Relaxed structures: CrFeCoGe

In CrFeCoGe, every Cr atom was replaced by Ti, Mo or Re. Each began in the structure of CrFeCoGe, and the atoms and the lattice relaxed within its symmetry.

CrFeCoGe (F-43m), spin-polarized, relaxed in r2SCAN (our DFT code):
{"group": "F-43m", "cell": {"a": 5.674}, "sites": [["Co", "4d", 0.25, 0.25, 0.75], ["Cr", "4a", 0, 0, 0], ["Fe", "4c", 0.25, 0.25, 0.25], ["Ge", "4b", 0, 0, 0.5]]}

CrFeCoGe (F-43m), spin-polarized, relaxed in LDA (GPAW):
{"group": "F-43m", "cell": {"a": 5.59}, "sites": [["Co", "4c", 0.25, 0.25, 0.25], ["Cr", "4a", 0, 0, 0], ["Fe", "4d", 0.25, 0.25, 0.75], ["Ge", "4b", 0, 0, 0.5]]}

CrFeCoGe (F-43m), spin-polarized, relaxed in TM (VASP):
{"group": "F-43m", "cell": {"a": 5.652}, "sites": [["Co", "4c", 0.25, 0.25, 0.25], ["Cr", "4a", 0, 0, 0], ["Fe", "4d", 0.25, 0.25, 0.75], ["Ge", "4b", 0, 0, 0.5]]}

CrFeCoGe (F-43m), spin-polarized, relaxed in HISS (our DFT code) (doubtful):
{"group": "F-43m", "cell": {"a": 6.0}, "sites": [["Co", "4c", 0.25, 0.25, 0.25], ["Cr", "4a", 0, 0, 0], ["Fe", "4d", 0.25, 0.25, 0.75], ["Ge", "4b", 0, 0, 0.5]]}

CrFeCoGe (F-43m), spin-polarized, relaxed in WC (SIESTA):
{"group": "F-43m", "cell": {"a": 5.664}, "sites": [["Co", "4c", 0.25, 0.25, 0.25], ["Cr", "4a", 0, 0, 0], ["Fe", "4d", 0.25, 0.25, 0.75], ["Ge", "4b", 0, 0, 0.5]]}

TiFeCoGe (F-43m), spin-polarized, relaxed in r2SCAN (our DFT code):
{"group": "F-43m", "cell": {"a": 5.773}, "sites": [["Co", "4c", 0.25, 0.25, 0.25], ["Fe", "4d", 0.25, 0.25, 0.75], ["Ge", "4b", 0, 0, 0.5], ["Ti", "4a", 0, 0, 0]]}

TiFeCoGe (F-43m), spin-polarized, relaxed in PBEsol (our DFT code):
{"group": "F-43m", "cell": {"a": 5.739}, "sites": [["Co", "4d", 0.25, 0.25, 0.75], ["Fe", "4c", 0.25, 0.25, 0.25], ["Ge", "4b", 0, 0, 0.5], ["Ti", "4a", 0, 0, 0]]}

TiFeCoGe (F-43m), spin-polarized, relaxed in LDA (GPAW):
{"group": "F-43m", "cell": {"a": 5.689}, "sites": [["Co", "4c", 0.25, 0.25, 0.25], ["Fe", "4d", 0.25, 0.25, 0.75], ["Ge", "4b", 0, 0, 0.5], ["Ti", "4a", 0, 0, 0]]}

TiFeCoGe (F-43m), spin-polarized, relaxed in r2SCAN+rVV10 (our DFT code):
{"group": "F-43m", "cell": {"a": 5.756}, "sites": [["Co", "4d", 0.25, 0.25, 0.75], ["Fe", "4c", 0.25, 0.25, 0.25], ["Ge", "4b", 0, 0, 0.5], ["Ti", "4a", 0, 0, 0]]}

MoFeCoGe (F-43m), spin-polarized, relaxed in PBEsol (our DFT code):
{"group": "F-43m", "cell": {"a": 5.815}, "sites": [["Co", "4c", 0.25, 0.25, 0.25], ["Fe", "4d", 0.25, 0.25, 0.75], ["Ge", "4b", 0, 0, 0.5], ["Mo", "4a", 0, 0, 0]]}

MoFeCoGe (F-43m), spin-polarized, relaxed in LDA (GPAW):
{"group": "F-43m", "cell": {"a": 5.764}, "sites": [["Co", "4d", 0.25, 0.25, 0.75], ["Fe", "4c", 0.25, 0.25, 0.25], ["Ge", "4b", 0, 0, 0.5], ["Mo", "4a", 0, 0, 0]]}

MoFeCoGe (F-43m), spin-polarized, relaxed in r2SCAN+rVV10 (our DFT code):
{"group": "F-43m", "cell": {"a": 5.836}, "sites": [["Co", "4c", 0.25, 0.25, 0.25], ["Fe", "4d", 0.25, 0.25, 0.75], ["Ge", "4b", 0, 0, 0.5], ["Mo", "4a", 0, 0, 0]]}

ReFeCoGe (F-43m), spin-polarized, unstable to distortion according to a learned potential, relaxed in PBEsol (our DFT code):
{"group": "F-43m", "cell": {"a": 5.809}, "sites": [["Co", "4c", 0.25, 0.25, 0.25], ["Fe", "4d", 0.25, 0.25, 0.75], ["Ge", "4b", 0, 0, 0.5], ["Re", "4a", 0, 0, 0]]}

ReFeCoGe (F-43m), spin-polarized, unstable to distortion according to a learned potential, relaxed in LDA (GPAW):
{"group": "F-43m", "cell": {"a": 5.753}, "sites": [["Co", "4c", 0.25, 0.25, 0.25], ["Fe", "4d", 0.25, 0.25, 0.75], ["Ge", "4b", 0, 0, 0.5], ["Re", "4a", 0, 0, 0]]}

ReFeCoGe (F-43m), spin-polarized, unstable to distortion according to a learned potential, relaxed in TM (VASP):
{"group": "F-43m", "cell": {"a": 5.82}, "sites": [["Co", "4c", 0.25, 0.25, 0.25], ["Fe", "4d", 0.25, 0.25, 0.75], ["Ge", "4b", 0, 0, 0.5], ["Re", "4a", 0, 0, 0]]}

ReFeCoGe (F-43m), spin-polarized, unstable to distortion according to a learned potential, relaxed in r2SCAN+rVV10 (our DFT code):
{"group": "F-43m", "cell": {"a": 5.825}, "sites": [["Co", "4c", 0.25, 0.25, 0.25], ["Fe", "4d", 0.25, 0.25, 0.75], ["Ge", "4b", 0, 0, 0.5], ["Re", "4a", 0, 0, 0]]}

ReFeCoGe (F-43m), spin-polarized, unstable to distortion according to a learned potential, relaxed in HISS (our DFT code):
{"group": "F-43m", "cell": {"a": 5.821}, "sites": [["Co", "4c", 0.25, 0.25, 0.25], ["Fe", "4d", 0.25, 0.25, 0.75], ["Ge", "4b", 0, 0, 0.5], ["Re", "4a", 0, 0, 0]]}

ReFeCoGe (F-43m), spin-polarized, unstable to distortion according to a learned potential, relaxed in WC (SIESTA):
{"group": "F-43m", "cell": {"a": 5.84}, "sites": [["Co", "4c", 0.25, 0.25, 0.25], ["Fe", "4d", 0.25, 0.25, 0.75], ["Ge", "4b", 0, 0, 0.5], ["Re", "4a", 0, 0, 0]]}

TiFeCoGe (F-43m), held on the lattice of CrFeCoGe, spin-polarized, relaxed in r2SCAN (our DFT code):
{"group": "F-43m", "cell": {"a": 5.674}, "sites": [["Co", "4c", 0.25, 0.25, 0.25], ["Fe", "4d", 0.25, 0.25, 0.75], ["Ge", "4b", 0, 0, 0.5], ["Ti", "4a", 0, 0, 0]]}

TiFeCoGe (F-43m), held on the lattice of CrFeCoGe, spin-polarized, relaxed in PBEsol (our DFT code):
{"group": "F-43m", "cell": {"a": 5.637}, "sites": [["Co", "4d", 0.25, 0.25, 0.75], ["Fe", "4c", 0.25, 0.25, 0.25], ["Ge", "4b", 0, 0, 0.5], ["Ti", "4a", 0, 0, 0]]}

TiFeCoGe (F-43m), held on the lattice of CrFeCoGe, spin-polarized, relaxed in LDA (GPAW):
{"group": "F-43m", "cell": {"a": 5.59}, "sites": [["Co", "4c", 0.25, 0.25, 0.25], ["Fe", "4d", 0.25, 0.25, 0.75], ["Ge", "4b", 0, 0, 0.5], ["Ti", "4a", 0, 0, 0]]}

TiFeCoGe (F-43m), held on the lattice of CrFeCoGe, spin-polarized, relaxed in r2SCAN+rVV10 (our DFT code):
{"group": "F-43m", "cell": {"a": 5.656}, "sites": [["Co", "4d", 0.25, 0.25, 0.75], ["Fe", "4c", 0.25, 0.25, 0.25], ["Ge", "4b", 0, 0, 0.5], ["Ti", "4a", 0, 0, 0]]}
